Relaxed crystal structures

Ag3VO4 (C2/c), relaxed in r2SCAN+U:
{"group": "C2/c", "cell": {"a": 10.09, "b": 4.979, "c": 10.234, "beta": 115.83}, "sites": [["Ag", "4a", 0, 0, 0], ["Ag", "8f", 0.2368, 0.4522, 0.0937], ["V", "4e", 0, 0.5302, 0.25], ["O", "8f", 0.0916, 0.3273, 0.3989], ["O", "8f", 0.1221, 0.2711, 0.7155]]}

CsCu2VO4 (I-42d), relaxed in r2SCAN+U:
{"group": "I-42d", "cell": {"a": 8.918, "c": 7.747}, "sites": [["V", "4a", 0, 0, 0], ["Cs", "4b", 0, 0, 0.5], ["Cu", "8d", 0.1543, 0.25, 0.125], ["O", "16e", 0.1497, 0.0479, 0.1329]]}

Cs2VO3 (Cmcm), relaxed in r2SCAN+U:
{"group": "Cmcm", "cell": {"a": 13.183, "b": 6.818, "c": 6.067}, "sites": [["Cs", "8g", 0.1531, 0.2782, 0.25], ["V", "4c", 0, 0.8365, 0.25], ["O", "4a", 0, 0, 0], ["O", "8g", 0.1137, 0.7116, 0.25]]}

Tl2AgVO4 (C2/c), relaxed in r2SCAN+U:
{"group": "C2/c", "cell": {"a": 9.746, "b": 5.144, "c": 13.09, "beta": 86.45}, "sites": [["Tl", "8f", 0.3077, 0.9856, 0.1131], ["Ag", "4a", 0, 0, 0], ["V", "4e", 0, 0.0144, 0.25], ["O", "8f", 1.0018, 0.8199, 0.1416], ["O", "8f", 0.1438, 0.2033, 0.2408]]}

Ba5AgV3O12 (P63/m), relaxed in r2SCAN+U:
{"group": "P6_3/m", "cell": {"a": 10.674, "c": 7.778}, "sites": [["Ba", "4f", "1/3", "2/3", 0.0024], ["Ba", "6h", 0.2571, 0.9886, 0.25], ["V", "6h", 0.4065, 0.3676, 0.25], ["O", "6h", 0.3345, 0.4809, 0.25], ["O", "6h", 0.5926, 0.4634, 0.25], ["O", "12i", 0.3575, 0.258, 0.074], ["Ag", "2b", 0, 0, 0]]}

Ba5AuV3O12 (P63/m), relaxed in r2SCAN+U:
{"group": "P6_3/m", "cell": {"a": 10.648, "c": 7.77}, "sites": [["Ba", "4f", "1/3", "2/3", 0.0021], ["Ba", "6h", 0.2537, 0.9893, 0.25], ["V", "6h", 0.4065, 0.3689, 0.25], ["O", "6h", 0.3325, 0.4807, 0.25], ["O", "6h", 0.593, 0.4656, 0.25], ["O", "12i", 0.3573, 0.2588, 0.074], ["Au", "2b", 0, 0, 0]]}

Ba10AgAuV6O24 (P-3), relaxed in r2SCAN+U:
{"group": "P-3", "cell": {"a": 10.661, "c": 7.774}, "sites": [["Ba", "2d", "1/3", "2/3", 0.0009], ["Ba", "2d", "1/3", "2/3", 0.4964], ["Ba", "6g", 0.2554, 0.989, 0.248], ["V", "6g", 0.4065, 0.3683, 0.2508], ["O", "6g", 0.3335, 0.4808, 0.2492], ["O", "6g", 0.5928, 0.4645, 0.252], ["O", "6g", 0.3587, 0.2586, 0.0745], ["O", "6g", 0.3561, 0.2582, 0.4266], ["Au", "1a", 0, 0, 0], ["Ag", "1b", 0, 0, 0.5]]}

Ba10PtV6O24 (P-3), relaxed in r2SCAN+U:
{"group": "P-3", "cell": {"a": 10.549, "c": 7.768}, "sites": [["Ba", "2d", "1/3", "2/3", 0.9826], ["Ba", "2d", "1/3", "2/3", 0.4804], ["Ba", "6g", 0.2458, 0.9877, 0.2396], ["V", "6g", 0.4003, 0.3683, 0.2546], ["O", "6g", 0.3247, 0.4794, 0.2384], ["O", "6g", 0.5869, 0.4667, 0.2845], ["O", "6g", 0.3757, 0.269, 0.072], ["O", "6g", 0.3195, 0.2436, 0.416], ["Pt", "1a", 0, 0, 0]]}

Ba10HgPtV6O24 (P-3), relaxed in r2SCAN+U:
{"group": "P-3", "cell": {"a": 10.634, "c": 7.766}, "sites": [["Ba", "2d", "1/3", "2/3", 0.9853], ["Ba", "2d", "1/3", "2/3", 0.4812], ["Ba", "6g", 0.2532, 0.989, 0.2334], ["V", "6g", 0.4036, 0.3677, 0.2564], ["O", "6g", 0.33, 0.4794, 0.24], ["O", "6g", 0.5895, 0.4648, 0.2784], ["O", "6g", 0.3751, 0.2657, 0.0752], ["O", "6g", 0.3323, 0.2486, 0.4231], ["Pt", "1a", 0, 0, 0], ["Hg", "1b", 0, 0, 0.5]]}

Ba10HgPtV6O24 (P3), relaxed in r2SCAN+U:
{"group": "P3", "cell": {"a": 10.67, "c": 7.75}, "sites": [["Ba", "1b", "1/3", "2/3", 0.9853], ["Ba", "1c", "2/3", "1/3", 0.0065], ["Ba", "1b", "1/3", "2/3", 0.4825], ["Ba", "1c", "2/3", "1/3", 0.5137], ["Ba", "3d", 0.2632, 0.9863, 0.2333], ["Ba", "3d", 0.7502, 0.0089, 0.7598], ["V", "3d", 0.4038, 0.365, 0.2507], ["V", "3d", 0.5939, 0.6307, 0.74], ["O", "3d", 0.3377, 0.4832, 0.2377], ["O", "3d", 0.6718, 0.5235, 0.7528], ["O", "3d", 0.5892, 0.4583, 0.2693], ["O", "3d", 0.4082, 0.5316, 0.7268], ["O", "3d", 0.3728, 0.2638, 0.0683], ["O", "3d", 0.6298, 0.7377, 0.9183], ["O", "3d", 0.3365, 0.2494, 0.4212], ["O", "3d", 0.6558, 0.7466, 0.5696], ["Pt", "1a", 0, 0, 0.0818], ["Hg", "1a", 0, 0, 0.4549]]}

Ba10HgPtV6O24 (P-6), relaxed in r2SCAN+U:
{"group": "P-6", "cell": {"a": 10.865, "c": 7.731}, "sites": [["Ba", "2h", "1/3", "2/3", 0.2421], ["Ba", "2i", "2/3", "1/3", 0.2515], ["Ba", "3j", 0.2603, 0.9922, 0], ["Ba", "3k", 0.7117, 0.0142, 0.5], ["V", "3j", 0.4163, 0.3718, 0], ["V", "3k", 0.5998, 0.6452, 0.5], ["O", "3j", 0.3543, 0.4907, 0], ["O", "3k", 0.658, 0.5228, 0.5], ["O", "3j", 0.5986, 0.4611, 0], ["O", "3k", 0.4161, 0.5548, 0.5], ["O", "6l", 0.3706, 0.2666, 0.1798], ["O", "6l", 0.6496, 0.7539, 0.3245], ["Pt", "1a", 0, 0, 0], ["Hg", "1b", 0, 0, 0.5]]}

Ba10HgPtV6O24 (P3m1), relaxed in r2SCAN+U:
{"group": "P3m1", "cell": {"a": 5.75, "c": 25.225}, "sites": [["Ba", "1a", 0, 0, 0], ["V", "1b", "1/3", "2/3", 0.0619], ["O", "1b", "1/3", "2/3", 0.9943], ["O", "3d", 0.1717, 0.8283, 0.0851], ["Ba", "1c", "2/3", "1/3", 0.109], ["V", "1c", "2/3", "1/3", 0.9369], ["O", "1c", "2/3", "1/3", 0.0041], ["O", "3d", 0.8284, 0.1716, 0.9135], ["Ba", "1b", "1/3", "2/3", 0.8911], ["Ba", "1c", "2/3", "1/3", 0.2848], ["V", "1a", 0, 0, 0.3463], ["O", "1a", 0, 0, 0.2785], ["O", "3d", 0.8398, 0.1602, 0.3705], ["Ba", "1b", "1/3", "2/3", 0.3889], ["V", "1b", "1/3", "2/3", 0.2195], ["O", "1b", "1/3", "2/3", 0.2867], ["O", "3d", 0.4954, 0.5046, 0.1967], ["Ba", "1a", 0, 0, 0.1751], ["Ba", "1b", "1/3", "2/3", 0.7146], ["V", "1a", 0, 0, 0.6554], ["O", "1a", 0, 0, 0.7229], ["O", "3d", 0.1579, 0.8421, 0.6291], ["Ba", "1c", "2/3", "1/3", 0.6103], ["V", "1c", "2/3", "1/3", 0.7781], ["O", "1c", "2/3", "1/3", 0.7101], ["O", "3d", 0.5053, 0.4947, 0.8011], ["Ba", "1a", 0, 0, 0.8259], ["Pt", "1b", "1/3", "2/3", 0.5097], ["Hg", "1c", "2/3", "1/3", 0.4678], ["Ba", "1a", 0, 0, 0.5174]]}
